Relaxed surfaces of Zr5Sn3 (P63/mcm)

Miller indices refer to the conventional cell with roughly a = 8.5 Å, c = 5.8 Å. A slab's termination, or an adsorbate's site, needn't be the most stable one. Unless it was free, the lattice is the bulk crystal's, which may come from another functional.

A (10-10) slab (12 Sn and 20 Zr atoms), relaxed in RPBE:
32
Lattice="5.8464 0 0 0 8.5971 0 0 0 28.2722" pbc="T T F"
Sn 1.462 2.607 7.425
Sn 4.385 5.99 7.425
Zr 0 0 7.961
Zr 2.923 0 7.961
Zr 4.385 3.275 8.618
Zr 1.462 5.322 8.618
Sn 4.385 0.953 10.412
Zr 1.462 2.174 10.42
Zr 4.385 6.423 10.42
Sn 1.462 7.644 10.412
Zr 4.385 3.246 12.255
Zr 1.462 5.351 12.255
Zr 0 0 12.89
Zr 2.923 0 12.89
Sn 1.462 2.617 13.327
Sn 4.385 5.98 13.327
Sn 4.385 1.682 14.945
Sn 1.462 6.915 14.945
Zr 0 4.299 15.382
Zr 2.923 4.299 15.382
Zr 1.462 1.052 16.017
Zr 4.385 7.545 16.017
Zr 4.385 2.125 17.853
Sn 1.462 3.346 17.86
Sn 4.385 5.251 17.86
Zr 1.462 6.472 17.853
Zr 1.462 1.023 19.654
Zr 4.385 7.574 19.654
Zr 0 4.299 20.312
Zr 2.923 4.299 20.312
Sn 4.385 1.692 20.847
Sn 1.462 6.905 20.847

A (10-10) slab with H added as an adsorbate (1 H, 24 Sn and 40 Zr atoms), relaxed in RPBE with the first 32 atoms held:
65
Lattice="5.8464 8.5971 0 -5.8464 8.5971 0 0 0 28.2722" pbc="T T F"
Sn 1.462 2.607 6.175
Sn -1.462 5.99 6.175
Sn 1.462 11.204 6.175
Sn -1.462 14.587 6.175
Zr 0 0 6.711
Zr -2.923 8.597 6.711
Zr 0 8.597 6.711
Zr 2.923 8.597 6.711
Zr -1.462 3.275 7.368
Zr 1.462 5.322 7.368
Zr -1.462 11.872 7.368
Zr 1.462 13.919 7.368
Zr 1.462 2.174 9.17
Zr -1.462 6.423 9.17
Sn -4.385 7.644 9.162
Sn 1.462 7.644 9.162
Sn -1.462 9.55 9.162
Sn 4.385 9.55 9.162
Zr 1.462 10.771 9.17
Zr -1.462 15.02 9.17
Zr -1.462 3.246 11.005
Zr 1.462 5.351 11.005
Zr -1.462 11.843 11.005
Zr 1.462 13.948 11.005
Zr 0 0 11.64
Zr -2.923 8.597 11.64
Zr 0 8.597 11.64
Zr 2.923 8.597 11.64
Sn 1.462 2.617 12.077
Sn -1.462 5.98 12.077
Sn 1.462 11.214 12.077
Sn -1.462 14.577 12.077
Sn -4.385 6.915 13.687
Sn 1.462 6.918 13.694
Sn -1.462 10.282 13.693
Sn 4.385 10.282 13.693
Zr -2.924 4.3 14.131
Zr -0.003 4.302 14.13
Zr 2.926 4.302 14.13
Zr 0.001 12.898 14.131
Zr -1.462 7.546 14.753
Zr 4.386 7.546 14.753
Zr -4.385 9.644 14.781
Zr 1.462 9.656 14.769
Sn 1.462 3.35 16.593
Sn -1.473 5.262 16.607
Zr -4.385 6.5 16.592
Zr 1.462 6.48 16.603
Zr -1.469 10.72 16.598
Zr 4.392 10.72 16.598
Sn 1.462 11.952 16.618
Sn -1.45 13.859 16.607
Zr -1.469 7.59 18.396
Zr 4.392 7.59 18.396
Zr 1.462 9.62 18.414
Zr -4.385 9.832 18.637
Zr -0.016 4.297 19.044
Zr -2.907 12.894 19.044
Zr -2.952 4.378 19.067
Zr 0.029 12.976 19.067
Sn 1.462 6.896 19.588
Sn -4.385 7.012 19.571
Sn -1.365 10.326 19.588
Sn 4.289 10.326 19.588
H 1.462 2.995 19.828

A (10-10) slab with H added as an adsorbate (1 H, 24 Sn and 40 Zr atoms), relaxed in RPBE with the first 32 atoms held:
65
Lattice="5.8464 8.5971 0 -5.8464 8.5971 0 0 0 28.2722" pbc="T T F"
Sn 1.462 2.607 6.175
Sn -1.462 5.99 6.175
Sn 1.462 11.204 6.175
Sn -1.462 14.587 6.175
Zr 0 0 6.711
Zr -2.923 8.597 6.711
Zr 0 8.597 6.711
Zr 2.923 8.597 6.711
Zr -1.462 3.275 7.368
Zr 1.462 5.322 7.368
Zr -1.462 11.872 7.368
Zr 1.462 13.919 7.368
Zr 1.462 2.174 9.17
Zr -1.462 6.423 9.17
Sn -4.385 7.644 9.162
Sn 1.462 7.644 9.162
Sn -1.462 9.55 9.162
Sn 4.385 9.55 9.162
Zr 1.462 10.771 9.17
Zr -1.462 15.02 9.17
Zr -1.462 3.246 11.005
Zr 1.462 5.351 11.005
Zr -1.462 11.843 11.005
Zr 1.462 13.948 11.005
Zr 0 0 11.64
Zr -2.923 8.597 11.64
Zr 0 8.597 11.64
Zr 2.923 8.597 11.64
Sn 1.462 2.617 12.077
Sn -1.462 5.98 12.077
Sn 1.462 11.214 12.077
Sn -1.462 14.577 12.077
Sn -4.385 6.915 13.689
Sn 1.461 6.915 13.689
Sn -1.462 10.275 13.696
Sn 4.385 10.279 13.697
Zr -2.924 4.3 14.134
Zr 0.001 4.3 14.134
Zr 2.921 4.295 14.128
Zr 0.002 12.892 14.128
Zr -1.462 7.538 14.773
Zr 4.385 7.542 14.769
Zr -4.386 9.652 14.767
Zr 1.463 9.652 14.767
Sn 1.466 3.354 16.62
Sn -1.462 5.244 16.623
Zr -4.39 6.476 16.584
Zr 1.467 6.476 16.584
Zr -1.462 10.686 16.607
Zr 4.385 10.727 16.603
Sn 1.457 11.952 16.62
Sn -1.462 13.826 16.604
Zr 4.385 7.544 18.388
Zr -4.388 9.634 18.41
Zr 1.464 9.634 18.41
Zr -1.462 7.546 18.459
Zr -2.882 4.286 19.121
Zr -0.041 4.286 19.121
Zr -2.902 12.869 19.071
Zr -0.021 12.869 19.071
Sn -4.417 6.888 19.562
Sn 1.493 6.888 19.562
Sn 4.385 10.228 19.574
Sn -1.462 10.265 19.607
H -1.462 4.725 20.492
